Relaxed surfaces of Pd3Mg6Sn (Cmmm)

Miller indices refer to the conventional cell with roughly a = 4.6 Å, b = 36.6 Å, c = 4.6 Å. A slab's termination, or an adsorbate's site, needn't be the most stable one. Unless it was free, the lattice is the bulk crystal's, which may come from another functional.

A (010) slab (12 Mg, 6 Pd and 2 Sn atoms), relaxed in r2SCAN:
20
Lattice="4.6085 0 0 0 4.6114 0 0 0 30.4145" pbc="T T F"
Mg 2.304 0 7.183
Mg 0 2.306 7.183
Pd 2.304 2.306 8.535
Pd 0 0 8.635
Mg 2.304 0 10.18
Mg 0 2.306 10.181
Sn 0 0 11.958
Mg 2.304 0 13.693
Mg 0 2.306 13.692
Pd 0 0 15.207
Pd 2.304 2.306 15.207
Mg 2.304 0 16.722
Mg 0 2.306 16.722
Sn 0 0 18.456
Mg 2.304 0 20.234
Mg 0 2.306 20.234
Pd 0 0 21.779
Pd 2.304 2.306 21.879
Mg 2.304 0 23.231
Mg 0 2.306 23.231

A (1 11 1) slab (60 Mg, 30 Pd and 10 Sn atoms), relaxed in r2SCAN:
100
Lattice="6.5194 0 0 -1.6188 25.5256 0 0 0 23.926" pbc="T T F"
Mg 1.652 18.2 6.992
Mg 4.878 18.242 6.962
Sn -0.002 2.449 7.139
Sn 0 11.653 7.116
Mg 1.533 9.091 7.289
Mg 4.982 9.072 7.266
Mg -0.111 25.359 7.267
Mg 3.39 25.361 7.264
Mg 1.673 4.802 7.432
Mg 4.851 4.814 7.427
Mg 1.638 14.08 7.372
Mg 4.884 14.051 7.378
Mg 0.044 21.062 7.384
Mg 3.233 21.063 7.386
Pd 4.9 23.15 7.547
Pd 0.011 6.908 7.603
Pd 1.638 23.313 7.628
Pd 3.253 7.002 7.697
Pd 3.289 16.228 7.669
Pd -0.021 16.293 7.682
Sn 3.261 0.017 9.595
Mg 1.615 11.618 9.637
Mg 4.922 11.609 9.641
Pd 0.002 13.805 9.586
Pd 3.267 13.895 9.613
Mg 0.01 18.647 9.643
Pd 1.641 20.802 9.572
Pd 4.895 20.854 9.598
Mg 1.607 2.388 9.663
Mg 4.915 2.387 9.666
Pd -0.002 4.573 9.693
Pd 3.265 4.606 9.672
Mg 1.629 6.836 9.709
Mg 4.899 6.841 9.702
Sn 3.267 9.264 9.653
Mg 1.62 16.033 9.673
Mg 4.908 16.054 9.7
Mg 3.264 18.635 9.656
Mg 0.025 23.086 9.651
Mg 3.252 23.085 9.652
Mg 1.649 13.714 11.738
Mg 4.884 13.723 11.73
Pd 4.911 18.463 11.813
Mg 0.003 20.731 11.834
Mg 3.279 20.719 11.837
Mg 1.64 4.49 11.903
Mg 4.885 4.492 11.904
Pd 1.626 18.538 11.949
Sn 4.901 23.183 11.931
Mg 1.638 0.087 12.022
Mg 4.883 0.089 12.023
Pd 0.002 2.29 11.963
Pd 3.262 2.29 11.963
Sn 0.004 6.922 11.995
Pd 3.278 11.567 11.977
Mg 1.626 9.385 12.089
Mg 4.901 9.373 12.092
Pd -0.007 11.642 12.113
Mg 0.02 16.382 12.196
Mg 3.255 16.391 12.188
Pd 0.006 0.006 14.234
Mg -0.003 14.051 14.226
Mg 0.006 23.264 14.224
Mg 3.276 23.268 14.217
Mg 1.609 2.192 14.26
Mg 4.917 2.191 14.263
Sn 3.263 4.562 14.331
Mg 1.652 7.019 14.274
Mg 4.88 7.019 14.275
Pd 0.009 9.251 14.328
Mg 1.641 11.47 14.27
Mg 4.895 11.458 14.283
Mg 3.285 14.072 14.253
Pd 1.638 16.209 14.313
Pd 4.903 16.3 14.34
Mg -0.017 18.496 14.286
Mg 3.29 18.487 14.289
Sn 1.638 20.84 14.273
Pd 1.639 25.499 14.254
Pd 3.264 9.303 14.354
Pd 4.926 13.812 16.244
Pd 1.652 23.103 16.229
Pd 3.266 6.792 16.298
Pd 1.616 13.877 16.257
Pd 4.894 23.197 16.323
Pd 0.005 6.954 16.379
Mg 1.672 9.041 16.54
Mg 4.861 9.042 16.542
Mg 0.021 16.053 16.548
Mg 0.053 25.29 16.499
Mg 3.231 25.303 16.494
Mg 3.267 16.025 16.554
Mg 3.371 21.013 16.637
Mg 1.515 4.744 16.662
Mg 5.016 4.746 16.659
Mg -0.077 21.033 16.66
Sn 0.006 2.13 16.787
Sn 4.904 18.451 16.81
Mg 3.253 11.905 16.934
Mg 0.027 11.863 16.964

A (001) slab (36 Mg, 18 Pd and 6 Sn atoms), relaxed in r2SCAN with the first 29 atoms held:
60
Lattice="4.6114 0 0 -2.3057 18.1693 0 0 0 28.1456" pbc="T T F"
Pd 2.306 0 11.769
Mg 0 1.522 11.769
Mg 0 5.046 11.769
Pd 2.306 6.652 11.769
Mg 0 8.047 11.769
Mg 2.306 10.122 11.769
Pd 0 11.517 11.769
Mg 2.306 13.123 11.769
Mg 2.306 16.648 11.769
Pd 0 0 14.073
Mg 2.306 1.521 14.073
Sn 0 3.28 14.073
Mg 2.306 5.039 14.073
Pd 0 6.526 14.073
Mg 2.306 8.028 14.073
Mg 0 10.142 14.073
Pd 2.306 11.643 14.073
Mg 0 13.13 14.073
Sn 2.306 14.889 14.073
Mg 0 16.649 14.073
Pd 2.306 0 16.377
Mg 0 1.522 16.377
Mg 0 5.046 16.377
Pd 2.306 6.652 16.377
Mg 0 8.047 16.377
Mg 2.306 10.122 16.377
Pd 0 11.517 16.377
Mg 2.306 13.123 16.377
Mg 2.306 16.648 16.377
Mg 0 8.153 7.11
Mg 2.305 10.016 7.11
Mg 0 5.224 7.247
Mg 2.306 12.946 7.247
Pd 2.306 6.79 7.41
Pd 0 11.379 7.41
Sn -0.004 3.117 9.224
Sn 2.309 15.052 9.224
Mg 2.304 1.503 9.47
Mg 2.304 4.979 9.506
Pd -0.002 6.628 9.512
Pd 2.308 11.541 9.512
Mg 0.001 13.191 9.506
Mg 0.001 16.666 9.47
Mg 2.304 8.083 9.559
Mg 0.002 10.086 9.559
Pd 0 0 9.67
Mg 2.305 1.688 18.533
Pd 0 6.581 18.514
Pd 2.306 11.588 18.514
Mg 0 16.481 18.533
Pd 0 0 18.559
Mg 2.305 5.111 18.623
Mg 0.001 13.058 18.623
Mg 2.305 8.087 18.726
Mg 0.001 10.082 18.726
Sn -0.002 3.52 18.921
Sn 2.307 14.649 18.921
Pd 2.306 0 20.539
Mg 0 1.441 20.86
Mg 2.306 16.728 20.86

A (110) slab (36 Mg, 18 Pd and 6 Sn atoms), relaxed in r2SCAN with the first 20 atoms held:
60
Lattice="4.6085 0 0 0 18.315 0 0 0 27.6011" pbc="T T F"
Mg 0 16.516 11.735
Pd 2.304 18.025 11.926
Mg 0 1.218 12.118
Mg 0 4.709 12.561
Pd 2.304 6.309 12.764
Mg 0 7.673 12.937
Mg 2.304 9.751 13.2
Pd 0 11.26 13.392
Mg 2.304 12.729 13.578
Sn 0 14.48 13.8
Mg 2.304 16.225 14.022
Pd 0 17.735 14.213
Mg 2.304 0.929 14.405
Sn 0 2.674 14.626
Mg 2.304 4.425 14.849
Pd 0 5.894 15.035
Mg 2.304 7.403 15.227
Mg 0 9.481 15.49
Pd 2.304 10.845 15.663
Mg 0 12.445 15.866
Mg 0 17.124 7.269
Mg 0 1.664 7.536
Pd 2.304 0.2 7.725
Mg 0 5.596 7.982
Mg 0 8.484 8.324
Pd 2.304 7.123 8.413
Mg 2.304 10.306 8.598
Pd 0 11.727 9.022
Sn 0 14.858 8.976
Mg 2.304 13.23 9.059
Mg 2.304 16.625 9.567
Pd 0 18.311 9.729
Sn 0 3.341 9.865
Mg 2.304 1.551 9.957
Mg 2.304 5.078 10.266
Pd 0 6.556 10.492
Mg 2.304 8.046 10.755
Mg 0 10.041 10.989
Pd 2.304 11.411 11.115
Mg 0 13.048 11.303
Mg 0 15.905 16.29
Pd 2.304 17.465 16.489
Mg 0 0.717 16.713
Mg 0 4.022 17.159
Pd 2.304 5.681 17.329
Mg 0 7.068 17.453
Mg 2.304 9.127 17.678
Pd 0 10.596 17.912
Mg 2.304 12.211 18.138
Pd 0 17.208 18.534
Sn 0 14.033 18.622
Mg 2.304 15.699 18.6
Mg 2.304 0.411 18.977
Mg 2.304 3.765 19.37
Pd 0 5.356 19.399
Sn 0 2.044 19.453
Mg 2.304 6.784 19.81
Pd 2.304 10.135 19.972
Mg 0 8.736 20.074
Mg 0 11.676 20.342
